Relaxed point defects in Na2MgGeO4 (Pc)

Each is one defect in a periodic cell, named by the atoms that it adds and removes. Nearby atoms may have rearranged, and its site needn't be the most stable one. Unless it was free, the lattice is the bulk crystal's, which may come from another functional.

One O vacancy (Ge8Mg8Na16O31, charge +2), relaxed in r2SCAN:
63
Lattice="-5.2929 5.6253 7.1428 5.2929 5.6253 -7.1428 -5.3664 5.6253 -7.0991" pbc="T T T"
Na -2.694 10.27 -10.668
O -0.343 10.387 -10.451
O -0.473 7.791 -9.128
Na -2.744 7.479 -8.951
Na 2.576 7.417 -8.858
Ge 0.042 9.472 -8.946
Na -2.695 13.13 -8.864
O -3.575 9.574 -8.669
O -0.721 10.218 -7.543
Na -0.317 6.457 -7.374
Na -5.138 6.606 -7.194
Mg -2.607 10.247 -7.16
O -2.787 6.49 -6.751
O 1.946 6.466 -6.769
O -3.134 12.071 -6.764
O 1.953 9.153 -5.555
O -2.797 9.152 -5.509
Ge 1.574 7.466 -5.39
Ge -2.323 7.461 -5.349
Na -5.086 9.907 -5.292
Na -0.248 9.865 -5.331
Ge -2.658 12.986 -5.311
Na -5.424 14.906 -5.323
O -0.464 7.361 -5.168
O -6.218 12.78 -5.125
O -3.035 6.783 -3.867
O 1.853 6.781 -3.809
O -3.422 12.352 -3.842
Na -2.623 4.457 -3.586
Na -2.655 10.263 -3.473
Mg -5.33 12.286 -3.494
Mg -4.85 6.485 -3.261
Mg -0.065 6.614 -3.313
O -0.443 4.737 -3.154
O -5.748 10.392 -3.165
O -0.44 10.424 -3.145
O -5.628 7.714 -2.076
O -0.395 2.094 -1.907
O -0.41 7.809 -1.858
Ge -5.24 9.427 -1.764
Ge 0.029 3.806 -1.712
Ge 0.034 9.525 -1.697
O -3.496 3.974 -1.601
Na -2.612 7.535 -1.592
O -3.496 9.601 -1.53
O -8.865 9.651 -1.496
O -6.03 9.888 -0.251
O -0.723 4.405 -0.213
O -0.723 10.214 -0.233
Mg -2.67 4.577 0.046
Na -0.021 6.614 -0.009
Na -5.357 6.744 0.009
Mg -7.918 10.139 0.099
Mg -2.662 10.245 0.097
O -3.099 6.461 0.353
O -8.399 9.071 1.634
O -2.984 9.102 1.638
Ge -2.608 7.367 1.807
Na -5.295 9.341 1.885
O -6.193 7.207 2.032
O -3.381 6.746 3.271
Na -2.695 4.585 3.559
Mg -5.286 6.664 3.651

One O vacancy (Ge8Mg8Na16O31, charge +1, atomic moments summing to 0.3 μB), loosely relaxed in r2SCAN:
63
Lattice="-5.2929 5.6253 7.1428 5.2929 5.6253 -7.1428 -5.3664 5.6253 -7.0991" pbc="T T T"
Na -2.646 10.29 -10.675
O -0.283 10.428 -10.428
O -0.467 7.806 -9.151
Na -2.75 7.503 -8.925
Ge 0.063 9.489 -8.943
Na -2.657 13.116 -8.886
Na 2.597 7.398 -8.843
O -3.575 9.61 -8.686
O -0.722 10.204 -7.532
Na -0.317 6.476 -7.376
Mg -2.614 10.257 -7.154
Na -5.231 6.658 -7.062
O -2.758 6.497 -6.779
O 1.935 6.456 -6.767
O -3.1 12.103 -6.779
O -2.773 9.164 -5.515
Ge -2.342 7.458 -5.352
Ge 1.614 7.451 -5.371
Na -5.196 9.579 -5.266
Na -0.253 9.82 -5.332
Ge -2.629 12.998 -5.312
Na -5.391 14.976 -5.316
O -0.461 7.362 -5.178
O -6.206 12.85 -5.122
O -3.007 6.793 -3.85
O 1.818 6.76 -3.781
O -3.394 12.368 -3.842
Na -2.702 4.515 -3.55
Mg -5.006 6.634 -3.581
Na -2.665 10.255 -3.489
Mg -5.311 12.29 -3.515
Mg -0.116 6.612 -3.324
O -0.482 4.727 -3.153
O -5.734 10.404 -3.165
O -0.433 10.415 -3.151
O -5.584 7.7 -2.079
O -0.369 2.09 -1.895
O -0.449 7.799 -1.854
Ge -5.232 9.417 -1.771
Ge 0.028 3.811 -1.713
Ge 0.025 9.509 -1.697
Na -2.691 7.484 -1.627
O -3.476 3.914 -1.548
O -8.869 9.607 -1.496
O -3.487 9.61 -1.528
O -6.031 9.892 -0.263
O -0.712 4.424 -0.216
O -0.725 10.208 -0.242
Na -0.009 6.609 0.01
Na -5.34 6.72 -0.019
Mg -2.654 4.563 0.073
Mg -7.923 10.151 0.087
Mg -2.656 10.244 0.105
O -3.086 6.45 0.381
O -3.324 3.523 1.618
O -8.359 9.087 1.644
O -3.014 9.107 1.646
Ge -2.601 7.382 1.82
Na -5.326 9.361 1.89
O -6.163 7.201 2.031
O -3.359 6.746 3.289
Na -2.68 4.578 3.576
Mg -5.268 6.656 3.662

One Mg vacancy (Ge8Mg7Na16O32, charge -1, atomic moments summing to 0.8 μB), loosely relaxed in r2SCAN:
63
Lattice="-5.2929 5.6253 7.1428 5.2929 5.6253 -7.1428 -5.3664 5.6253 -7.0991" pbc="T T T"
Na -2.613 10.355 -10.691
O -0.374 10.096 -10.401
O -0.402 7.651 -9.038
Na -2.665 13.058 -8.956
Na 2.63 7.41 -8.883
Na -2.722 7.483 -8.855
Ge 0.033 9.377 -8.856
O -3.552 9.623 -8.733
O -0.778 10.076 -7.44
Na 0.039 6.599 -7.161
Mg -2.695 10.218 -7.102
Na -5.358 6.662 -7.03
O 2.25 6.504 -6.779
O -3.069 12.113 -6.788
O -3.082 6.492 -6.75
O -3.099 9.117 -5.54
Ge -2.491 7.447 -5.36
O -0.707 7.441 -5.322
Ge 2.597 7.404 -5.273
Na 0.02 9.527 -5.342
Ge -2.615 13.036 -5.334
Na -5.377 15.083 -5.339
O -6.308 7.159 -5.062
Na -5.394 9.236 -5.144
O -6.188 12.909 -5.136
O 1.747 6.776 -3.858
O -3.369 12.387 -3.863
O -2.762 6.783 -3.765
Mg -0.267 6.685 -3.553
Na -2.672 10.206 -3.574
Na -2.953 4.622 -3.522
Na -8.032 10.27 -3.501
Mg -5.295 12.29 -3.529
O -0.508 4.744 -3.198
O -5.767 10.424 -3.184
O -0.384 10.406 -3.224
O -0.349 2.108 -1.937
O -0.463 7.78 -1.928
Ge 0.048 3.841 -1.777
O -5.684 7.821 -1.829
Ge 0.051 9.465 -1.77
Na -2.984 7.474 -1.718
Ge -5.281 9.525 -1.723
O -3.518 9.728 -1.555
O -3.505 3.881 -1.451
O -8.843 9.576 -1.528
O -0.683 10.16 -0.31
O -0.654 4.429 -0.248
O -6.036 10.156 -0.236
Na -5.378 6.593 -0.009
Na -0.005 6.621 -0.035
Mg -2.574 4.58 0.083
Mg -7.955 10.229 0.069
Mg -2.593 10.253 0.051
O -3.08 6.458 0.391
O -8.357 9.117 1.618
O -3.016 9.139 1.599
O -3.003 3.525 1.667
Ge -2.583 7.424 1.804
Na -5.351 9.438 1.867
O -6.145 7.272 2.012
O -3.335 6.803 3.287
Mg -5.254 6.667 3.623

One Ge vacancy (Ge7Mg8Na16O32, charge -4), loosely relaxed in r2SCAN:
63
Lattice="-5.2929 5.6253 7.1428 5.2929 5.6253 -7.1428 -5.3664 5.6253 -7.0991" pbc="T T T"
O -0.553 10.35 -10.418
O -0.538 7.832 -9.072
Ge -0.001 9.533 -8.952
Na -2.898 7.506 -8.903
Na 2.57 7.477 -8.862
Na -2.764 13.058 -8.727
O -3.587 9.672 -8.638
O -0.704 10.344 -7.56
O -3.295 6.415 -7.084
Na -0.919 6.851 -6.997
Mg -2.608 10.311 -7.039
O 2.518 6.472 -6.907
O -3.187 12.196 -6.738
O 0.431 7.183 -5.358
Na -3.642 7.703 -5.363
O -2.447 9.44 -5.437
Ge 2.394 7.391 -5.327
Na -0.25 9.348 -5.323
Ge -2.647 13.063 -5.292
Na -5.313 15.156 -5.266
O -6.395 7.357 -5.087
O -6.208 13.007 -5.057
O -3.409 12.484 -3.797
Na 2.62 4.566 -3.559
Na -2.718 4.808 -3.568
Mg 0.268 6.641 -3.557
O 2.231 6.702 -3.607
Na -7.878 10.09 -3.575
Mg -5.56 6.736 -3.45
O -3.669 6.716 -3.466
Na -2.859 10.203 -3.516
Mg -5.331 12.348 -3.453
O -0.355 4.794 -3.3
O -0.502 10.455 -3.085
O -5.744 10.536 -3.033
O -0.402 2.185 -2.036
O -0.372 7.696 -2.03
Ge 0.027 3.898 -1.805
Na -2.669 7.472 -1.764
O -5.913 7.859 -1.821
Ge 0.04 9.41 -1.766
O -3.529 3.928 -1.599
O -8.861 9.482 -1.593
Ge -5.344 9.522 -1.648
O -3.578 9.548 -1.451
O -0.816 4.596 -0.448
O -0.726 9.891 -0.241
O -6.115 10.159 -0.187
Na -0.267 1.015 0.014
Mg -2.672 4.56 0.049
Na -0.089 6.628 0.043
Na -5.259 6.744 0.007
Mg -8.073 10.254 0.014
Mg -2.635 10.217 0.078
O -3.003 6.502 0.356
O -3.124 3.569 1.61
O -3.12 9.11 1.635
O -8.352 9.156 1.646
Ge -2.601 7.418 1.819
Na -5.405 9.531 1.808
O -6.169 7.316 2.011
O -3.373 6.724 3.254
Mg -5.296 6.638 3.608

One Ge vacancy (Ge7Mg8Na16O32, charge -3, atomic moments summing to 0.8 μB), loosely relaxed in r2SCAN:
63
Lattice="-5.2929 5.6253 7.1428 5.2929 5.6253 -7.1428 -5.3664 5.6253 -7.0991" pbc="T T T"
Na -2.693 10.135 -10.643
O -0.465 10.419 -10.389
O -0.494 7.856 -9.059
Na -2.884 7.475 -8.896
Na 2.558 7.558 -8.865
Ge 0.02 9.555 -8.911
Na -2.786 13.062 -8.685
O -3.567 9.646 -8.628
O -0.726 10.289 -7.493
O -3.308 6.426 -7.047
Na -0.884 6.837 -6.971
Mg -2.635 10.253 -7.004
O 2.518 6.463 -6.944
O -3.173 12.14 -6.702
Na -4.002 7.784 -5.491
Ge 2.419 7.397 -5.38
O -2.512 9.343 -5.359
O 0.499 7.162 -5.328
Na -0.225 9.311 -5.284
Ge -2.648 13.064 -5.282
Na -5.336 15.154 -5.285
O -6.35 7.395 -5.195
O -6.207 13.017 -5.042
O -3.406 12.498 -3.783
Na -2.697 4.831 -3.635
O 2.377 6.689 -3.63
Na -7.897 10.126 -3.573
Mg 0.391 6.611 -3.53
Mg -5.796 6.786 -3.465
O -3.783 6.757 -3.517
Na -2.843 10.269 -3.462
Mg -5.326 12.347 -3.446
O -0.342 4.808 -3.284
O -0.498 10.437 -3.113
O -5.744 10.527 -3.031
O -0.41 2.195 -2.051
O -0.339 7.676 -2.052
Ge 0.044 3.894 -1.798
Na -2.644 7.452 -1.751
O -5.923 7.848 -1.808
Ge 0.048 9.4 -1.785
O -3.508 4.056 -1.607
O -8.858 9.489 -1.596
Ge -5.355 9.521 -1.638
O -3.586 9.495 -1.47
O -0.771 4.59 -0.421
O -0.749 9.865 -0.273
O -6.114 10.162 -0.178
Na -0.314 0.947 -0.091
Na -5.265 6.719 0.028
Mg -8.078 10.269 0.014
Mg -2.625 4.583 0.075
Na -0.075 6.637 0.06
Mg -2.655 10.201 0.056
O -2.992 6.516 0.343
O -3.11 3.569 1.608
O -3.103 9.119 1.636
O -8.367 9.151 1.636
Ge -2.596 7.424 1.816
Na -5.382 9.516 1.818
O -6.173 7.314 2.013
O -3.371 6.73 3.249
Mg -5.293 6.638 3.605

One interstitial O atom (Ge8Mg8Na16O33, charge -1, atomic moments summing to 0.9 μB), loosely relaxed in r2SCAN:
65
Lattice="-5.2929 5.6253 7.1428 5.2929 5.6253 -7.1428 -5.3664 5.6253 -7.0991" pbc="T T T"
O -0.502 10.381 -10.285
O -0.485 7.74 -9.071
Na -2.641 13.207 -9.081
Na -2.774 7.482 -8.787
Ge -0.045 9.445 -8.83
Na 2.67 7.576 -8.676
O -3.587 9.634 -8.549
O -0.79 10.043 -7.34
Na -0.051 6.569 -7.165
O -2.671 12.354 -7.1
Na -5.327 6.572 -7.041
Na -5.344 12.274 -7.045
Mg -2.71 10.3 -6.928
O -3.062 6.36 -6.764
O 2.252 6.472 -6.757
O -3.835 11.438 -5.565
O -2.963 8.954 -5.46
Ge -2.569 7.248 -5.302
Ge 2.706 7.406 -5.313
Na -0.143 9.332 -5.261
Na -5.259 9.493 -5.312
Ge -2.722 12.947 -5.276
Na -5.405 15.042 -5.245
O -0.806 7.109 -5.132
O -6.186 7.297 -5.084
O -6.277 12.957 -5.054
O 1.944 6.722 -3.869
O -3.336 6.576 -3.846
Na -7.97 10.353 -3.553
Na -2.776 10.38 -3.61
Na -2.736 4.359 -3.527
Na 2.587 4.575 -3.494
Mg -5.256 6.597 -3.524
Mg 0.033 6.567 -3.491
Mg -5.196 12.342 -3.54
O -3.28 12.793 -3.541
O -0.41 4.687 -3.183
O -5.665 10.44 -3.193
O -0.487 10.379 -3.2
O -0.391 7.719 -1.963
O -5.619 7.75 -2.008
O -0.333 2.091 -1.847
Ge 0.027 9.443 -1.78
Ge -5.219 9.464 -1.773
Ge 0.036 3.824 -1.689
Na -2.729 7.403 -1.742
O -8.867 9.623 -1.62
O -3.462 9.598 -1.569
O -3.587 4.014 -1.468
O -0.803 4.485 -0.277
O -6.028 10.022 -0.297
O -0.695 10.056 -0.275
Na -5.499 6.637 0.018
Mg -7.962 10.103 0.027
Mg -2.701 4.639 0.118
Mg -2.616 10.215 0.054
O -3.148 6.517 0.415
O -8.457 9.042 1.565
O -3.092 9.169 1.631
O -3.063 3.489 1.667
Na -5.411 9.365 1.845
Ge -2.663 7.454 1.851
O -6.232 7.224 2.076
O -3.425 6.837 3.33
Mg -5.345 6.65 3.676

One interstitial Mg atom (Ge8Mg9Na16O32, charge +2), relaxed in r2SCAN:
65
Lattice="-5.2929 5.6253 7.1428 5.2929 5.6253 -7.1428 -5.3664 5.6253 -7.0991" pbc="T T T"
Na -0.945 10.382 -12.519
O -0.439 10.41 -10.333
O -0.218 7.801 -9.131
Na 2.619 7.475 -8.853
Ge 0.091 9.531 -8.87
Na -2.604 7.539 -8.821
Na -2.677 13.093 -8.842
O -3.528 9.675 -8.618
O -0.649 10.1 -7.384
Na -5.264 6.698 -7.205
Na -0.03 6.649 -7.122
Na -5.29 12.323 -7.06
Mg -2.605 10.267 -7.005
O -3.007 6.495 -6.765
O 2.233 6.482 -6.793
O -2.95 12.205 -6.703
O -3.057 9.105 -5.457
Ge 2.74 7.4 -5.357
Ge -2.558 7.407 -5.313
Na -5.419 9.36 -5.283
Na 0.06 9.41 -5.299
Ge -2.429 13.062 -5.242
O -6.152 7.116 -5.136
O -0.808 7.297 -5.108
O -6.107 12.966 -5.059
Na -4.671 14.402 -4.337
O -3.259 6.563 -3.861
O 1.994 6.796 -3.865
O -3.373 12.482 -3.849
Na -2.528 10.299 -3.57
Na 2.571 4.637 -3.489
Mg -2.454 4.765 -3.483
Mg -5.221 6.672 -3.478
Mg 0.091 6.727 -3.498
Mg -5.311 12.119 -3.474
O -5.844 10.308 -3.206
O -0.201 10.398 -3.249
O -0.497 4.842 -3.148
O -0.366 2.201 -1.985
O -5.665 7.701 -1.924
O -0.347 7.777 -1.933
O -3.395 4.167 -1.762
Ge -5.286 9.427 -1.768
Ge 0.085 3.89 -1.71
Na -2.633 7.505 -1.701
Ge 0.111 9.485 -1.748
O -3.523 9.595 -1.705
O -8.806 9.572 -1.382
O -0.787 10.224 -0.421
O -0.658 4.532 -0.252
O -5.943 10.08 -0.255
Mg -2.726 10.237 -0.105
Mg -2.566 4.665 0.035
Na -5.264 6.663 0.046
Mg -7.85 10.228 0.152
O -2.986 6.539 0.393
O -2.922 3.495 1.556
O -2.908 9.211 1.589
Ge -2.499 7.478 1.824
Na -5.245 9.432 1.849
O -8 9.263 1.937
O -5.989 7.264 2.067
O -3.207 6.883 3.336
Na -2.751 4.61 3.604
Mg -5.11 6.676 3.671

One interstitial Ge atom (Ge9Mg8Na16O32, charge +4), loosely relaxed in r2SCAN:
65
Lattice="-5.2929 5.6253 7.1428 5.2929 5.6253 -7.1428 -5.3664 5.6253 -7.0991" pbc="T T T"
Na -2.528 10.359 -10.74
O -0.284 10.514 -10.284
O -0.652 7.807 -9.183
Na -2.876 7.592 -9.007
Na 2.709 7.447 -8.928
Ge -0.109 9.457 -8.85
O -3.726 9.865 -8.946
Na -2.67 13.115 -8.901
O 1.617 9.354 -8.516
O -0.931 10.079 -7.42
Na 0.343 6.883 -7.287
Mg -2.826 10.328 -7.218
O 2.599 6.532 -6.783
O -3.158 12.251 -6.777
O -2.962 6.084 -6.412
O -3.185 9.09 -5.689
Ge -1.472 5.081 -5.611
Na 0 9.531 -5.389
Ge 2.836 7.509 -5.302
Na -5.513 9.717 -5.253
Ge -2.542 13.043 -5.325
O -0.976 6.909 -5.243
Ge -2.765 7.476 -5.225
O -6.113 12.422 -5.147
O -6.066 7.501 -4.985
Na -5.61 14.776 -4.996
O 1.987 6.788 -3.924
O -3.387 12.593 -3.857
O -0.625 4.713 -3.841
O -3.361 6.918 -3.696
Mg 0.112 6.618 -3.58
Na -7.859 10.308 -3.505
Na -2.869 10.274 -3.535
Mg -5.301 6.832 -3.352
Mg -5.274 12.274 -3.423
Na -3.092 4.655 -3.264
O -0.601 10.351 -3.301
O -5.649 10.465 -2.877
O -0.325 2.141 -2.119
Ge -0.068 3.875 -2.085
O -0.468 7.703 -2.105
Ge 0.012 9.39 -1.967
O -5.691 7.864 -1.701
O -8.88 9.525 -1.741
Na -2.689 7.512 -1.623
Ge -5.157 9.523 -1.486
O -3.409 9.663 -1.368
O -0.91 4.64 -0.77
O -0.373 10.056 -0.288
Na -0.037 6.633 -0.155
Na -0.289 1.219 -0.01
Mg -2.688 4.593 0.008
Na -5.356 6.504 0.01
Mg -9.049 10.071 0.057
Mg -2.347 10.239 0.129
O -5.653 10.242 0.224
O -3.115 6.469 0.329
O -2.962 3.571 1.641
O -8.052 9.311 1.622
O -2.487 9.026 1.653
Ge -2.452 7.231 1.778
Na -4.674 8.895 1.873
O -6.112 7.224 1.96
O -3.379 6.78 3.214
Mg -5.266 6.542 3.547

One interstitial Ge atom (Ge9Mg8Na16O32, charge +2), loosely relaxed in r2SCAN:
65
Lattice="-5.2929 5.6253 7.1428 5.2929 5.6253 -7.1428 -5.3664 5.6253 -7.0991" pbc="T T T"
Na -2.561 10.296 -10.787
O -0.255 10.367 -10.334
O -0.317 7.832 -8.978
Na -2.791 13.025 -8.97
Na -2.646 7.416 -8.94
Na 2.624 7.44 -8.884
Ge 0.242 9.503 -8.868
O -3.41 9.627 -8.839
O -0.483 10.281 -7.438
Mg -2.36 10.19 -7.344
Na -0.113 6.537 -7.143
O 2.154 6.479 -6.878
O -3.08 6.429 -6.836
O -3.394 11.777 -6.574
O -3.074 9.18 -5.803
Ge -4.588 10.442 -5.766
O -3.213 14.605 -5.539
Ge 2.656 7.314 -5.414
Ge -2.64 7.421 -5.445
Na 0.114 9.472 -5.374
Ge -2.719 12.945 -5.252
Na -5.446 15.126 -5.321
O -0.895 7.433 -5.229
O -6.262 7.021 -5.126
O -6.135 12.949 -5.034
Na -6.261 9.037 -4.214
O 1.861 6.757 -3.938
O -3.374 6.897 -3.936
O -3.39 12.239 -3.782
Na -2.709 4.635 -3.627
Mg -0.051 6.705 -3.628
Mg -5.247 6.596 -3.534
Na -2.527 10.113 -3.507
Mg -5.322 12.314 -3.385
O -0.258 10.443 -3.278
O -0.438 4.826 -3.209
O -6.092 10.643 -2.762
O -5.783 7.84 -2.096
O -0.498 7.822 -2.109
O -0.347 2.208 -1.984
Ge 0.195 3.886 -1.857
Na -2.743 7.488 -1.812
Ge 0.06 9.479 -1.815
Ge -5.362 9.518 -1.598
O -3.595 9.608 -1.592
O -3.288 3.99 -1.549
O -8.851 9.466 -1.494
O -0.733 10.115 -0.372
O -0.376 4.573 -0.246
Na -0.281 6.989 -0.111
Na -0.001 1.019 -0.05
Na -5.149 6.8 -0.008
O -6.034 9.916 -0.019
Mg -2.643 10.235 -0.025
Mg -2.426 4.603 0.07
Mg -7.972 10.127 0.093
O -2.844 6.506 0.319
O -2.832 3.48 1.636
O -2.955 9.161 1.557
Ge -2.52 7.461 1.797
O -6.258 7.189 1.929
Na -5.239 9.341 1.956
O -3.408 6.898 3.212
Na -2.966 4.773 3.643
Mg -5.306 6.72 3.572

One interstitial Ge atom (Ge9Mg8Na16O32, charge +3, atomic moments summing to 0.8 μB), loosely relaxed in r2SCAN:
65
Lattice="-5.2929 5.6253 7.1428 5.2929 5.6253 -7.1428 -5.3664 5.6253 -7.0991" pbc="T T T"
Na -2.56 10.297 -10.753
O -0.268 10.275 -10.285
O -0.341 7.759 -8.963
Na -2.794 13.046 -9.018
Na 2.646 7.371 -8.889
Na -2.695 7.471 -8.894
Ge 0.222 9.433 -8.81
O -3.414 9.67 -8.79
O -0.507 10.194 -7.374
Mg -2.39 10.176 -7.267
Na -0.14 6.566 -7.083
O 2.123 6.431 -6.873
O -3.14 6.523 -6.822
O -3.326 11.926 -6.674
O -3.264 9.316 -5.667
Ge -4.553 10.882 -5.709
Ge 2.634 7.247 -5.397
Ge -2.745 7.503 -5.409
Na 0.178 9.478 -5.309
Ge -2.653 13.046 -5.299
Na -5.487 15.142 -5.315
O -0.998 7.533 -5.221
O -6.02 12.678 -5.157
O -6.318 6.821 -5.081
Na -5.936 8.908 -4.578
O 1.77 6.722 -3.954
O -3.489 12.082 -4.032
O -3.466 6.921 -3.921
Na -2.742 4.668 -3.571
Mg -0.131 6.752 -3.641
Mg -5.305 6.511 -3.464
Na -2.499 10.03 -3.472
O -0.273 10.547 -3.28
Mg -5.354 12.271 -3.341
O -0.487 4.89 -3.108
O -5.913 10.454 -3.014
O -0.592 7.944 -2.212
O -5.778 7.751 -2.019
O -0.323 2.27 -1.935
Ge 0.193 3.956 -1.775
Na -2.812 7.469 -1.821
Ge 0.058 9.552 -1.85
Ge -5.351 9.451 -1.647
O -3.305 3.905 -1.514
O -8.856 9.495 -1.509
O -3.59 9.568 -1.55
O -0.708 10.119 -0.366
Na -0.379 7.077 -0.287
O -0.352 4.689 -0.126
O -6.082 9.987 -0.129
Na -0.043 1.011 -0.035
Na -5.175 6.731 0.02
Mg -2.614 10.201 -0.009
Mg -2.426 4.557 0.081
Mg -8.015 10.205 0.082
O -2.871 6.458 0.301
O -2.744 3.416 1.639
O -8.497 9.062 1.639
O -2.779 9.085 1.593
Ge -2.464 7.356 1.775
Na -5.204 9.451 1.908
O -6.209 7.308 1.986
O -3.281 6.832 3.24
Na -2.804 4.665 3.621
Mg -5.208 6.793 3.605

O in place of one Na atom (Ge8Mg8Na15O33, charge +1), loosely relaxed in r2SCAN:
64
Lattice="-5.2929 5.6253 7.1428 5.2929 5.6253 -7.1428 -5.3664 5.6253 -7.0991" pbc="T T T"
Na -2.731 10.295 -10.597
O -0.444 10.376 -10.33
O -3.135 13.418 -9.385
O -0.372 7.731 -9.067
O -3.606 14.817 -9.011
Na -2.659 7.49 -8.861
Ge 0.036 9.454 -8.878
Na 2.559 7.426 -8.795
O -3.555 9.537 -8.679
O -0.738 10.07 -7.414
Na -0.063 6.552 -7.153
Mg -2.655 10.173 -7.096
Na -5.299 12.273 -7.125
Na -5.277 6.709 -7.029
O -3.013 6.345 -6.863
O -3.138 11.955 -6.593
O 2.167 6.463 -6.45
O -3.084 8.992 -5.577
Ge -2.581 7.302 -5.403
Na -0.039 9.429 -5.352
Ge 2.758 7.61 -5.267
Na -5.32 9.507 -5.321
Ge -2.627 12.999 -5.28
O -0.812 7.259 -5.181
Na -5.393 14.974 -5.242
O -6.199 12.821 -5.095
O -6.2 7.338 -4.965
O -3.273 6.606 -3.93
Na -2.744 10.26 -3.658
O -3.336 12.467 -3.746
Na -2.675 4.441 -3.584
O 1.734 7.313 -3.598
Na -7.89 10.368 -3.584
Mg -5.181 6.603 -3.474
Mg -0.267 6.637 -3.455
Mg -5.25 12.282 -3.493
O -0.348 4.729 -3.244
O -5.648 10.38 -3.203
O -0.424 10.397 -3.247
O -0.432 2.105 -1.903
O -5.236 7.74 -1.937
O -0.701 7.734 -1.928
Ge 0.056 3.812 -1.76
Ge -0.177 9.392 -1.84
Ge -5.121 9.484 -1.758
Na -2.942 7.472 -1.688
O -3.497 3.969 -1.543
O -3.387 9.85 -1.511
O -0.704 4.506 -0.319
O -6.026 10.008 -0.328
O -0.554 10.157 -0.303
Mg -2.613 4.704 0.002
Na -5.491 6.649 -0.003
Mg -7.915 10.061 0.011
Mg -2.52 10.277 0.147
O -3.142 6.529 0.41
O -2.982 3.644 1.615
O -8.426 9.055 1.552
O -2.912 9.16 1.674
Ge -2.588 7.413 1.844
Na -5.262 9.397 1.798
O -6.154 7.324 2.04
O -3.359 6.817 3.334
Mg -5.287 6.693 3.64

O in place of one Na atom (Ge8Mg8Na15O33, charge -1), loosely relaxed in r2SCAN:
64
Lattice="-5.2929 5.6253 7.1428 5.2929 5.6253 -7.1428 -5.3664 5.6253 -7.0991" pbc="T T T"
Na -2.742 10.319 -10.588
O -0.437 10.385 -10.346
O -0.466 7.757 -9.09
Na -2.736 7.317 -8.887
Ge 0.025 9.457 -8.896
Na 2.622 7.478 -8.751
O -3.552 9.408 -8.695
O -2.901 12.174 -7.56
O -0.711 10.055 -7.402
Mg -2.647 10.188 -7.177
Na -5.291 6.611 -7.129
Na -0.081 6.613 -7.144
O -3.015 6.408 -6.781
O 2.2 6.498 -6.788
O -3.367 11.835 -6.133
O -3.042 9.07 -5.584
Ge 2.701 7.431 -5.357
Na -5.354 9.443 -5.353
Ge -2.59 7.369 -5.347
Na -0.044 9.399 -5.315
Na -5.453 15.06 -5.306
O -6.187 7.288 -5.165
O -6.196 12.888 -5.156
O -0.833 7.249 -5.124
Ge -2.639 13.125 -5.079
O -3.388 6.735 -3.903
O 1.937 6.782 -3.924
Mg -5.316 6.652 -3.55
Na -2.753 10.288 -3.643
O -3.391 12.542 -3.608
Na -2.675 4.654 -3.546
Mg 0.067 6.693 -3.486
Na -7.987 10.153 -3.545
Mg -5.333 12.307 -3.51
O -0.516 10.425 -3.277
O -0.37 4.774 -3.225
O -5.712 10.41 -3.233
O -0.425 2.107 -1.982
O -5.411 7.761 -1.999
O -0.518 7.833 -2.016
Ge 0.058 3.811 -1.786
Na -2.856 7.526 -1.774
Ge -5.215 9.489 -1.785
Ge -0.013 9.524 -1.814
O -3.506 3.973 -1.574
O -8.951 9.845 -1.605
O -3.471 9.755 -1.586
O -0.701 4.515 -0.343
O -6.026 10.054 -0.308
O -0.726 10.127 -0.297
Na -5.629 6.686 -0.088
Na 0.083 6.719 -0.142
Mg -2.63 4.656 0.014
Mg -7.954 10.127 -0.007
Mg -2.621 10.26 0.056
O -3.126 6.523 0.328
O -3.002 3.528 1.562
O -8.419 9.128 1.625
O -2.994 9.149 1.631
Ge -2.596 7.414 1.771
Na -5.287 9.474 1.812
O -6.183 7.341 2.035
O -3.342 6.738 3.233
Mg -5.251 6.642 3.606

O in place of one Na atom (Ge8Mg8Na15O33, charge -3), relaxed in r2SCAN:
64
Lattice="-5.2929 5.6253 7.1428 5.2929 5.6253 -7.1428 -5.3664 5.6253 -7.0991" pbc="T T T"
Na -2.817 10.288 -10.436
O -0.514 10.387 -10.396
O -0.42 7.763 -9.052
Ge -0.073 9.507 -8.904
Na 2.604 7.641 -8.725
O -4.099 11.151 -8.735
O -3.61 8.731 -8.41
O -0.891 10.164 -7.483
Mg -2.891 10.193 -7.288
Na -5.052 6.989 -7.242
Na -5.234 12.257 -7.185
Na -0.141 6.655 -6.996
O 2.152 6.541 -6.815
O -2.796 6.357 -6.631
O -3.271 11.754 -6.163
O -2.959 9.044 -5.465
Ge 2.72 7.483 -5.412
Na -5.24 9.514 -5.36
Na -0.197 9.457 -5.312
Na -5.429 15.113 -5.348
O -6.155 7.397 -5.23
Ge -2.484 7.356 -5.192
Ge -2.636 13.013 -5.153
O -6.172 12.936 -5.122
O -0.739 7.276 -4.864
O 2.093 6.822 -3.935
O -3.423 6.683 -3.84
Na -2.691 10.4 -3.651
Mg -5.375 6.671 -3.584
O -3.343 12.629 -3.571
Na -2.669 4.543 -3.547
Mg -5.257 12.356 -3.502
O -0.453 4.687 -3.331
O -0.445 10.525 -3.253
Mg 0.312 6.562 -3.151
O -5.716 10.461 -3.205
O -0.578 2.267 -2.072
O -5.48 7.779 -2
O -0.458 7.966 -1.888
Ge 0.191 3.953 -1.761
Na -2.741 7.513 -1.807
Ge -5.191 9.5 -1.787
Ge 0.038 9.656 -1.769
Na -7.867 12.566 -1.743
O -3.438 9.722 -1.601
O -8.878 9.967 -1.57
O -3.625 4.107 -1.544
O -0.782 4.396 -0.272
O -5.973 10.063 -0.298
O -0.669 10.35 -0.285
Na -5.451 6.663 -0.051
Mg -2.639 4.675 0.014
Mg -2.58 10.336 0.029
Mg -7.899 10.115 0.069
O -3.081 6.571 0.31
O -3.118 3.552 1.532
O -8.435 9.047 1.583
O -2.955 9.187 1.596
Ge -2.568 7.453 1.77
Na -5.271 9.475 1.827
O -6.149 7.346 1.978
O -3.34 6.739 3.193
Na -2.659 4.502 3.507
Mg -5.268 6.794 3.635
